Relaxed structures from a DFT study of these cases:
- an O vacancy with added N near the interface of amorphous HfO2 on amorphous In3GaZn2O8
- an O vacancy near the interface of amorphous HfO2 on amorphous In3GaZn2O8

They can include metastable forms and reference structures, such as a clean host or a free molecule. Learned potentials proposed many of the starting structures, and made any amorphous part.

A periodic cell (Ga10Hf40In30NO159Zn20, charge +1), relaxed in r2SCAN:
260
Lattice="11 0 0 0 11 0 0 0 26.6804" pbc="T T T"
O 5.244 3.316 0.04
O 6.069 8.541 0.24
In 1.655 9.235 0.206
O 4.316 5.767 0.403
O 4.1 0.074 0.551
Ga 0.741 4.095 0.727
O 3.378 8.235 0.704
O 6.837 0.295 0.79
O 10.37 5.477 0.917
In 9.581 1.805 0.961
Zn 5.044 1.675 1.051
O 0.269 7.813 1.138
O 6.979 5.385 1.415
Zn 6.78 7.379 1.679
In 9.82 9.342 1.827
O 0.793 10.294 1.812
O 0.435 2.639 1.922
Zn 5.634 4.083 2.026
O 1.828 5.059 1.963
In 4.609 9.558 1.958
In 3.557 6.503 2.163
O 8.607 7.621 2.304
In 1.746 1.033 2.438
In 8.781 5.26 2.401
Ga 0.626 6.445 2.403
O 9.173 0.237 2.487
O 3.44 2.208 2.458
Zn 7.247 0.497 2.714
O 6.119 2.267 2.748
O 9.006 3.173 2.785
O 5.207 7.678 2.853
O 3.068 10.455 3.195
O 2.001 7.33 3.283
Zn 2.983 3.839 3.364
O 4.564 5.013 3.39
O 5.743 10.572 3.492
O 10.449 5.832 3.672
Zn 4.394 1.044 3.812
In 1.559 9.212 3.87
Zn 7.56 2.668 4.014
In 10.887 3.513 4.016
O 10.389 9.147 3.966
O 0.591 1.336 4.289
O 7.808 5.579 4.294
In 9.1 7.444 4.547
In 9.858 0.14 4.576
In 5.675 6.504 4.688
O 1.788 3.935 4.839
O 7.877 0.69 4.876
O 7.143 8.037 4.985
In 6.537 9.892 5.385
O 3.476 1.348 5.462
O 9.723 3.683 5.692
O 3.757 6.874 5.701
O 7.011 3.105 5.787
Ga 8.02 4.686 5.944
O 1.824 9.214 5.908
In 1.514 1.24 6.251
In 2.55 5.237 6.294
O 6.228 5.492 6.419
O 4.688 9.694 6.398
O 10.643 0.067 6.523
O 9.799 7.928 6.48
Ga 3.342 8.411 6.63
Ga 4.193 0.414 6.9
Zn 5.435 3.574 6.945
In 7.586 1.421 6.989
Zn 0.213 9.148 6.984
O 7.464 10.351 7.201
O 5.52 1.542 7.424
O 8.742 5.317 7.536
O 0.949 5.564 7.508
O 3.748 4.187 7.568
In 10.528 3.999 7.703
O 2.675 0.339 7.902
O 0.824 2.296 7.94
Ga 9.093 7.082 7.918
O 9.052 2.318 8.1
Zn 6.338 6.066 8.216
O 2.901 8.053 8.383
In 10.301 0.583 8.577
O 6.296 4.06 8.834
O 7.497 7.583 8.755
O 0.472 9.752 8.851
Zn 1.434 6.734 9.017
In 6.998 9.69 9.106
O 10.364 7.045 9.268
Zn 5.385 1.294 9.436
Zn 2.111 1.964 9.373
In 2.608 9.816 9.523
In 4.296 4.452 9.617
O 4.926 10.367 9.609
O 7.258 1.173 9.69
O 9.038 10.031 9.732
In 7.995 3.361 9.765
O 10.033 4.242 9.818
O 3.97 2.429 9.909
O 5.273 6.41 9.863
O 2.634 5.657 10.253
Ga 10.487 8.799 10.264
O 10.421 1.207 10.527
O 2.295 0.461 10.748
O 1.292 8.013 10.718
Ga 9.79 5.918 10.777
In 7.006 7.076 11.03
In 3.755 7.222 11.081
In 8.511 0.562 11.243
O 1.65 2.968 11.205
O 7.997 5.264 11.168
O 6.622 9.1 11.171
O 9.155 7.666 11.348
In 10.599 3.04 11.597
O 3.503 9.161 11.637
Ga 5.124 10.122 11.584
Zn 0.749 0.387 11.847
O 8.482 2.685 11.767
In 3.562 1.914 11.947
O 4.067 4.081 12.082
In 2.034 4.801 12.117
O 10.799 9.703 12.091
O 5.434 0.881 12.242
O 10.871 5.253 12.176
O 5.386 6.789 12.558
In 1.364 8.374 12.792
Zn 8.067 4.221 12.896
O 8.061 10.691 13.031
In 9.139 8.8 13.119
O 10.839 1.521 13.16
Ga 5.002 5.113 13.247
O 2.592 6.604 13.203
O 2.639 0.995 13.598
O 5.218 9.842 13.684
O 6.416 4.11 13.792
O 10.729 7.528 13.884
O 1.249 3.943 13.965
Zn 5.877 8.04 14.036
O 7.731 7.693 14.078
Hf 6.39 0.393 14.215
O 9.226 4.596 14.395
Hf 10.995 5.612 14.365
Zn 3.407 10.364 14.363
Zn 9.816 0.722 14.668
Hf 1.211 2.048 14.689
O 2.254 8.78 14.703
O 4.345 5.289 14.995
O 5.238 1.924 15.084
Hf 3.182 6.982 15.321
O 8.133 0.378 15.391
O 0.537 10.974 15.384
Zn 8.301 6.719 15.577
O 10.452 2.419 15.666
O 4.918 7.988 15.73
Hf 5.852 3.892 15.755
O 1.518 5.935 15.813
O 2.509 2.364 16.226
O 10.02 5.951 16.247
O 5.889 10.735 16.182
O 7.524 2.783 16.336
O 3.183 10.679 16.34
Hf 9.275 3.862 16.399
O 6.993 5.426 16.392
Hf 1.379 9.737 16.647
Hf 4.387 1.2 16.818
O 7.686 7.933 17.072
Hf 7.876 0.903 17.295
O 2.555 7.801 17.296
O 10.86 8.267 17.327
Hf 5.881 8.949 17.278
O 4.692 3.427 17.364
O 0.195 4.119 17.559
Hf 0.655 6.377 17.627
O 9.597 10.659 17.654
Hf 2.067 3.289 17.914
O 8.68 4.624 18.204
O 6.003 1.282 18.258
O 9.277 2.048 18.253
Hf 9.125 8.789 18.328
Hf 7.111 5.985 18.366
O 5.348 7.291 18.407
O 7.325 10.059 18.518
O 1.424 10.613 18.488
O 3.417 1.838 18.675
O 2.239 5.185 18.689
O 4.634 9.78 18.725
O 0.91 2.11 19.06
Hf 3.542 8.039 19.164
Hf 10.567 0.509 19.254
Hf 5.252 2.946 19.404
Hf 10.118 3.656 19.387
O 6.132 4.712 19.448
O 10.72 5.866 19.491
O 8.381 7.159 19.482
O 1.504 7.704 19.737
O 10.189 9.371 19.943
Hf 2.69 0.519 20.078
Hf 6.33 0.002 20.159
O 6.872 2.191 20.439
Hf 1.591 5.77 20.61
O 3.694 6.585 20.589
O 4.625 1.038 20.739
O 9.932 1.937 20.682
O 8.792 4.459 20.736
O 3.024 9.541 20.747
O 0.81 0.101 20.977
O 0.581 4.003 20.971
O 4.358 3.647 21.128
Hf 9.365 6.337 21.127
O 8.088 10.875 21.062
Hf 0.794 9.023 21.228
O 2.388 1.911 21.616
O 5.933 9.624 21.652
Hf 7.521 3.386 21.875
O 0.185 6.952 21.896
Hf 0.429 2.153 21.983
O 8.085 7.629 22.049
Hf 4.465 5.468 22.149
O 6.48 5.071 22.404
O 2.358 5.59 22.505
Hf 8.096 9.579 22.517
Hf 4.16 9.118 22.581
Hf 4.147 2.16 22.657
O 10.196 9.395 22.756
O 2.082 8.535 22.858
O 5.064 7.262 23.021
O 3.994 0.069 23.086
O 6.202 2.237 23.142
O 8.932 5.445 23.052
O 8.868 2.624 23.212
O 0.466 0.777 23.57
O 0.43 3.277 23.737
O 4.161 4.072 23.672
Hf 7.231 6.596 23.68
Hf 1.451 6.841 23.779
O 8.569 10.848 24.209
O 7.181 8.611 24.265
Hf 9.7 4.199 24.457
Hf 7.5 1.672 24.599
O 3.207 1.936 24.64
Hf 10.639 10.274 24.576
O 4.077 9.078 24.72
O 0.023 5.837 24.873
O 6.003 0.247 25.002
O 2.955 6.35 25.021
O 5.823 5.907 25.096
Hf 3.926 0.07 25.16
Hf 1.082 1.945 25.184
O 0.468 8.382 25.179
O 7.976 3.506 25.374
O 8.43 6.267 25.454
O 1.879 10.772 25.498
Hf 3.836 4.324 25.637
Hf 4.591 7.396 25.741
Hf 7.337 9.892 25.889
O 10.655 0.703 26.082
O 10.549 3.218 26.167
Hf 10.092 7.059 26.192
O 2.102 3.553 26.259
Zn 6.917 4.796 26.267
O 9.208 9.079 26.402
N 7.879 0.926 26.636

A periodic cell (Ga10Hf40In30NO159Zn20, net moment 1 μB), relaxed in r2SCAN:
260
Lattice="11 0 0 0 11 0 0 0 26.6804" pbc="T T T"
O 5.246 3.321 0.018
N 7.717 1.447 0.077
O 4.279 5.757 0.322
In 1.746 9.199 0.298
O 4.4 0.23 0.533
Zn 5.824 1.568 0.657
O 3.547 8.312 0.694
Ga 0.79 4.104 0.755
O 10.438 5.449 0.946
In 9.59 1.889 1.018
O 0.344 7.828 1.173
O 6.925 9.992 1.221
O 6.941 5.264 1.434
Zn 6.812 7.325 1.464
O 8.745 7.464 1.753
In 9.807 9.358 1.808
O 0.83 10.295 1.887
O 0.457 2.674 1.954
Zn 5.521 3.957 2.016
O 1.879 5.09 1.987
In 4.824 9.666 1.969
In 3.653 6.566 2.098
In 1.821 1.076 2.428
In 8.785 5.287 2.367
Ga 0.696 6.475 2.434
O 9.228 0.269 2.477
O 3.411 2.345 2.543
Zn 7.269 0.34 2.588
O 6.169 2.166 2.681
O 9.04 3.218 2.833
O 5.351 7.694 2.763
O 3.157 10.48 3.11
O 2.104 7.356 3.279
Zn 2.943 3.95 3.417
O 4.586 5.059 3.379
Zn 4.494 1.196 3.715
O 10.488 5.89 3.686
O 5.771 10.669 3.674
In 1.651 9.251 3.837
O 10.388 9.102 3.937
Zn 7.586 2.541 3.964
In 10.89 3.524 4.017
O 0.625 1.363 4.284
O 7.889 5.657 4.279
In 9.939 0.123 4.572
In 5.76 6.54 4.61
In 9.225 7.412 4.66
O 8 0.716 4.92
O 1.769 3.921 4.94
O 7.263 8.092 4.889
O 3.52 1.38 5.406
In 6.611 9.909 5.426
O 7.024 3.115 5.719
O 9.748 3.721 5.712
O 3.846 6.88 5.747
Ga 8.042 4.687 5.894
O 1.884 9.13 5.895
In 1.572 1.438 6.216
In 2.589 5.278 6.316
O 6.261 5.502 6.356
O 10.746 0.114 6.532
O 9.859 8.011 6.548
O 4.75 9.691 6.467
Ga 3.415 8.407 6.668
Ga 4.223 0.44 6.821
Zn 5.458 3.582 6.891
In 7.628 1.456 6.954
Zn 0.305 9.216 6.998
O 7.526 10.382 7.233
O 5.558 1.548 7.4
O 8.743 5.392 7.487
O 0.963 5.617 7.499
O 3.777 4.178 7.555
In 10.518 4.058 7.714
O 2.702 0.419 7.835
O 0.839 2.38 7.947
Ga 9.09 7.148 7.938
O 9.062 2.338 8.112
Zn 6.426 6.054 8.157
O 2.982 8.093 8.477
In 10.336 0.611 8.573
O 7.491 7.633 8.746
O 6.339 4.048 8.795
O 0.53 9.771 8.889
Zn 1.365 6.724 9.041
In 7.026 9.748 9.132
O 10.341 7.065 9.287
Zn 5.398 1.319 9.405
Zn 2.094 2.084 9.398
In 2.65 9.986 9.448
In 4.349 4.45 9.603
O 4.906 10.405 9.613
O 7.263 1.151 9.73
O 9.081 10.052 9.747
In 8.005 3.351 9.783
O 10.015 4.276 9.821
O 5.326 6.395 9.77
O 3.987 2.448 9.911
O 2.67 5.657 10.201
Ga 10.508 8.81 10.29
O 10.442 1.254 10.521
O 2.283 0.543 10.738
In 3.739 7.385 10.658
Ga 9.763 5.944 10.8
O 1.253 7.899 10.756
In 6.974 7.093 11.049
O 1.642 3.034 11.19
O 7.968 5.283 11.174
O 6.575 9.113 11.153
In 8.561 0.582 11.273
O 9.124 7.69 11.355
In 10.604 3.077 11.643
O 3.454 9.174 11.585
Ga 5.086 10.146 11.593
O 8.485 2.708 11.784
Zn 0.756 0.397 11.863
In 3.551 1.959 11.96
O 4.046 4.101 12.08
In 2.036 4.87 12.087
O 10.817 9.701 12.081
O 5.407 0.906 12.246
O 10.854 5.276 12.177
O 5.241 6.834 12.467
In 1.361 8.349 12.801
Zn 8.073 4.258 12.917
O 8.048 10.686 13.035
In 9.121 8.803 13.135
O 10.783 1.504 13.158
Ga 4.975 5.168 13.22
O 2.266 6.497 13.433
O 2.58 0.989 13.561
O 5.169 9.857 13.657
O 6.393 4.162 13.761
O 1.202 3.904 13.931
O 10.678 7.572 13.934
O 7.664 7.665 14.017
Zn 5.805 8.034 13.96
Hf 6.349 0.412 14.209
O 9.254 4.633 14.393
Hf 0.061 5.653 14.384
Zn 3.361 10.376 14.355
Zn 9.772 0.708 14.7
Hf 1.165 2.043 14.684
O 2.244 8.776 14.709
O 4.32 5.316 14.974
O 5.204 1.941 15.062
O 8.068 0.412 15.398
Hf 3.112 6.966 15.382
O 0.468 10.933 15.381
Zn 8.297 6.725 15.532
O 10.416 2.413 15.67
Hf 5.821 3.909 15.73
O 4.88 7.979 15.675
O 1.517 5.837 15.936
O 2.46 2.392 16.209
O 5.828 10.755 16.155
O 7.492 2.811 16.334
O 10.02 5.984 16.254
O 3.099 10.739 16.304
Hf 9.261 3.89 16.39
O 6.96 5.455 16.356
Hf 1.355 9.734 16.66
Hf 4.336 1.226 16.82
O 7.644 7.955 17.029
Hf 5.808 8.937 17.194
Hf 7.791 0.928 17.312
O 4.668 3.415 17.319
O 2.502 7.829 17.316
O 10.802 8.3 17.391
O 0.122 4.103 17.589
Hf 0.636 6.431 17.685
O 9.482 10.672 17.661
Hf 2.002 3.32 17.897
O 9.232 2.064 18.238
O 8.621 4.639 18.19
O 5.933 1.274 18.278
Hf 7.068 6.007 18.328
Hf 9.033 8.799 18.339
O 5.305 7.371 18.413
O 4.503 9.89 18.537
O 7.23 10.035 18.527
O 1.293 10.661 18.475
O 3.354 1.889 18.663
O 2.19 5.161 18.741
O 0.882 2.131 19.115
Hf 10.486 0.547 19.218
O 5.991 4.788 19.344
Hf 3.598 8.137 19.345
Hf 5.223 2.98 19.408
Hf 10.04 3.659 19.401
O 10.674 5.861 19.498
O 8.345 7.16 19.463
O 1.478 7.699 19.744
O 9.99 9.454 20.038
Hf 2.506 0.654 20.077
Hf 5.937 10.712 20.053
O 6.816 2.352 20.458
Hf 1.53 5.759 20.64
O 4.509 1.019 20.712
O 9.799 1.915 20.675
O 8.697 4.471 20.708
O 3.63 6.583 20.664
O 2.734 9.682 20.733
O 5.138 9.046 20.91
O 0.64 0.164 20.992
O 0.453 3.993 21.026
O 4.287 3.647 21.127
Hf 9.314 6.311 21.111
Hf 0.728 9.058 21.205
O 7.374 10.657 21.426
O 2.284 1.904 21.716
Hf 7.494 3.402 21.93
O 0.114 6.953 21.893
O 8.063 7.593 22.038
Hf 0.276 2.13 22.052
Hf 4.4 5.441 22.195
O 6.423 5.114 22.343
O 2.27 5.576 22.523
Hf 4.123 2.123 22.646
Hf 3.966 9.076 22.577
Hf 8.319 9.489 22.623
O 2.011 8.51 22.831
O 10.321 9.39 22.856
O 4.17 0.015 23.096
O 8.868 5.368 23.055
O 6.193 2.251 23.214
O 8.94 2.553 23.193
O 4.907 7.27 23.207
O 4.069 4.007 23.636
O 0.44 0.762 23.663
Hf 7.223 6.528 23.722
O 0.446 3.278 23.784
Hf 1.349 6.816 23.811
O 7.275 8.589 24.142
O 8.643 10.818 24.334
Hf 9.722 4.178 24.487
Hf 7.559 1.61 24.574
O 3.214 1.872 24.621
O 3.943 9.086 24.753
Hf 10.678 10.245 24.76
O 10.931 5.851 24.909
O 5.758 5.699 24.969
O 2.827 6.236 25.009
O 6.118 0.131 25.1
Hf 3.972 0.052 25.216
Hf 1.095 1.93 25.236
O 7.964 3.491 25.314
O 0.533 8.353 25.261
O 8.392 6.275 25.472
Hf 3.834 4.266 25.619
Hf 4.528 7.302 25.555
O 1.935 10.811 25.652
Hf 7.309 9.68 25.923
O 10.683 0.698 26.211
O 10.56 3.223 26.187
O 2.12 3.495 26.3
Zn 6.848 4.724 26.274
Hf 10.034 7.065 26.316
O 9.319 9.15 26.309
O 6.189 8.066 26.442

A periodic cell (Ga10Hf40In30NO159Zn20, charge +4, net moment 1 μB), relaxed in HSE06:
260
Lattice="11 0 0 0 11 0 0 0 26.6804" pbc="T T T"
O 6.024 8.41 0.02
O 5.22 3.358 0.054
In 1.645 9.271 0.207
O 4.399 5.856 0.298
O 4.479 0.102 0.622
O 3.389 8.307 0.646
O 7.997 10.56 0.665
Ga 0.863 4.123 0.774
O 10.449 5.385 0.903
O 0.241 7.882 1.065
Zn 4.924 1.835 1.231
In 9.638 2.171 1.328
O 7.097 5.365 1.358
Zn 6.778 7.324 1.467
O 8.717 7.638 1.529
In 9.796 9.461 1.846
O 1.927 5.159 1.937
O 0.78 10.32 1.888
Zn 5.768 4.147 2.016
In 4.576 9.545 1.991
O 0.571 2.773 2.086
In 3.631 6.545 2.061
Ga 0.706 6.537 2.338
O 6.501 2.31 2.433
In 8.858 5.447 2.404
O 9.265 0.481 2.583
In 1.736 1.065 2.554
O 3.506 2.177 2.624
Zn 7.294 0.507 2.709
O 5.301 7.7 2.74
O 9.096 3.386 2.92
O 2.084 7.454 3.15
O 3.044 10.444 3.192
O 4.675 5.073 3.319
Zn 3.112 3.903 3.415
O 5.767 10.636 3.449
O 10.488 6.091 3.63
In 1.49 9.226 3.862
O 10.268 9.202 3.942
Zn 4.272 0.83 3.984
Zn 7.582 2.702 4.043
In 0.002 3.627 4.143
O 7.914 5.72 4.303
O 0.618 1.391 4.383
In 5.74 6.611 4.649
In 9.865 0.218 4.675
In 9.198 7.478 4.745
O 7.243 8.192 4.727
O 1.879 4.148 4.809
O 7.875 0.75 4.892
In 6.59 9.951 5.401
O 3.456 1.36 5.58
O 3.806 6.967 5.644
O 9.776 3.797 5.72
O 7.048 3.181 5.792
O 1.809 9.261 5.865
Ga 8.055 4.761 5.962
In 2.607 5.357 6.344
O 4.709 9.765 6.328
In 1.526 1.157 6.36
O 6.305 5.625 6.373
O 10.652 0.059 6.575
O 9.839 7.981 6.605
Ga 3.359 8.488 6.593
Ga 4.233 0.435 7.017
Zn 5.478 3.634 6.971
In 7.577 1.477 7.055
Zn 0.292 9.167 7.085
O 7.467 10.403 7.212
O 5.536 1.612 7.444
O 0.981 5.587 7.523
O 3.833 4.335 7.575
O 8.786 5.351 7.554
In 10.575 4.024 7.748
O 2.695 0.278 7.957
O 0.853 2.302 7.97
Ga 9.121 7.086 8.014
O 9.098 2.348 8.074
Zn 6.318 6.104 8.218
O 2.853 8.109 8.313
In 10.279 0.603 8.62
O 6.331 4.116 8.829
O 7.503 7.605 8.759
O 0.468 9.795 8.92
Zn 1.463 6.748 9.056
In 7.026 9.689 9.115
O 10.402 7.059 9.329
Zn 2.106 1.97 9.437
Zn 5.429 1.351 9.498
In 4.315 4.479 9.641
In 2.598 9.791 9.588
O 5.018 10.416 9.564
O 7.311 1.288 9.679
In 8.028 3.417 9.767
O 10.049 4.264 9.834
O 9.029 10.07 9.751
O 3.978 2.467 9.918
O 5.268 6.431 9.876
O 2.652 5.677 10.291
Ga 10.488 8.827 10.312
O 10.425 1.221 10.552
O 2.32 0.465 10.781
Ga 9.802 5.936 10.819
O 1.318 8.059 10.75
In 7.003 7.081 11.024
O 1.651 2.973 11.234
O 8.01 5.293 11.171
In 3.776 7.204 11.159
O 6.632 9.091 11.17
In 8.504 0.618 11.251
O 9.154 7.687 11.358
Ga 5.155 10.138 11.547
In 10.611 3.048 11.61
O 3.564 9.167 11.558
O 8.511 2.724 11.766
Zn 0.753 0.389 11.861
In 3.571 1.919 11.962
O 4.059 4.082 12.101
In 2.041 4.798 12.134
O 10.797 9.704 12.125
O 5.443 0.89 12.211
O 10.883 5.255 12.195
O 5.407 6.765 12.57
In 1.316 8.341 12.826
Zn 8.051 4.231 12.894
O 8.044 10.713 13.004
In 9.115 8.821 13.115
O 10.841 1.526 13.171
O 2.612 6.618 13.203
Ga 5.002 5.1 13.263
O 2.651 1.008 13.613
O 5.197 9.862 13.673
O 6.405 4.083 13.791
O 10.696 7.51 13.894
O 1.248 3.953 13.973
Zn 5.876 8.065 14.001
O 7.73 7.753 14.111
Hf 6.384 0.389 14.195
O 9.189 4.634 14.407
Hf 10.981 5.598 14.372
Zn 3.387 10.357 14.375
Zn 9.814 0.735 14.687
Hf 1.206 2.049 14.674
O 2.225 8.774 14.716
O 4.349 5.278 15.007
O 5.222 1.911 15.074
Hf 3.179 6.968 15.318
O 8.124 0.336 15.375
O 0.545 10.993 15.414
Zn 8.29 6.673 15.534
O 10.435 2.436 15.653
Hf 5.842 3.863 15.741
O 4.907 7.98 15.694
O 1.512 5.923 15.815
O 2.499 2.34 16.233
O 5.874 10.736 16.184
O 7.507 2.739 16.338
O 10.021 5.925 16.27
Hf 9.238 3.852 16.387
O 7.018 5.367 16.389
O 3.176 10.649 16.386
Hf 1.364 9.733 16.651
Hf 4.363 1.2 16.797
O 7.657 7.866 17.068
Hf 5.875 8.909 17.234
Hf 7.844 0.856 17.267
O 2.568 7.774 17.304
O 10.863 8.24 17.314
O 4.699 3.39 17.361
O 0.159 4.058 17.576
Hf 0.645 6.35 17.607
O 9.582 10.629 17.634
Hf 2.011 3.236 17.912
O 8.665 4.577 18.21
O 5.951 1.249 18.273
O 9.248 1.983 18.283
Hf 7.108 5.951 18.349
Hf 9.106 8.76 18.264
O 5.332 7.251 18.376
O 7.296 10.027 18.424
O 1.372 10.572 18.541
O 3.376 1.832 18.685
O 2.216 5.112 18.69
O 4.69 9.72 18.785
O 0.887 2.047 19.127
Hf 3.551 7.991 19.147
Hf 10.487 0.462 19.276
Hf 5.21 2.95 19.383
Hf 10.09 3.591 19.374
O 6.13 4.686 19.465
O 10.723 5.804 19.488
O 8.396 7.132 19.459
O 1.504 7.635 19.711
O 10.165 9.338 19.893
Hf 6.155 10.924 20.025
Hf 2.559 0.562 20.081
O 6.777 2.156 20.468
Hf 1.567 5.694 20.587
O 3.674 6.539 20.567
O 9.841 1.901 20.72
O 8.76 4.434 20.698
O 4.52 0.994 20.753
O 2.939 9.56 20.754
O 7.952 10.735 20.886
O 0.706 0.084 21.043
O 0.516 3.931 21.012
O 4.274 3.635 21.106
Hf 9.382 6.282 21.064
Hf 0.778 8.969 21.125
O 5.816 9.525 21.608
O 2.29 1.845 21.755
Hf 7.502 3.377 21.8
O 0.18 6.916 21.866
Hf 0.307 2.115 22.044
O 8.047 7.482 22.032
Hf 4.4 5.467 22.142
Hf 7.845 9.454 22.306
O 6.446 5.074 22.372
O 2.313 5.556 22.493
Hf 4.113 2.158 22.609
Hf 4.007 9.18 22.609
O 10.059 9.268 22.61
O 1.962 8.579 22.865
O 8.968 5.298 23.031
O 4.121 0.114 23.213
O 6.212 2.251 23.165
O 8.853 2.621 23.208
O 4.626 7.274 23.18
O 4.141 4.049 23.637
Hf 7.316 6.402 23.666
Hf 1.406 6.816 23.746
O 0.262 0.718 23.839
O 0.418 3.266 23.796
O 6.824 8.43 24.025
O 8.351 10.74 23.998
Hf 10.377 9.979 24.352
Hf 7.515 1.639 24.471
Hf 9.691 4.165 24.534
O 3.239 1.971 24.641
O 3.917 9.207 24.799
O 10.982 5.843 24.878
O 5.813 5.801 24.979
O 2.856 6.283 25.046
O 6.123 0.312 25.249
Hf 1.239 1.966 25.176
O 0.534 8.438 25.189
Hf 3.987 0.153 25.291
O 8.46 5.93 25.425
Hf 4.53 7.373 25.512
O 8.064 3.228 25.581
Hf 3.866 4.369 25.595
O 9.048 8.736 25.554
Hf 7.169 9.567 25.575
O 1.952 0.161 25.994
Zn 6.9 4.68 26.224
Hf 10.016 7.061 26.218
O 10.649 2.873 26.29
O 2.134 3.591 26.258
O 9.952 0.026 26.463
N 8.729 0.47 26.648
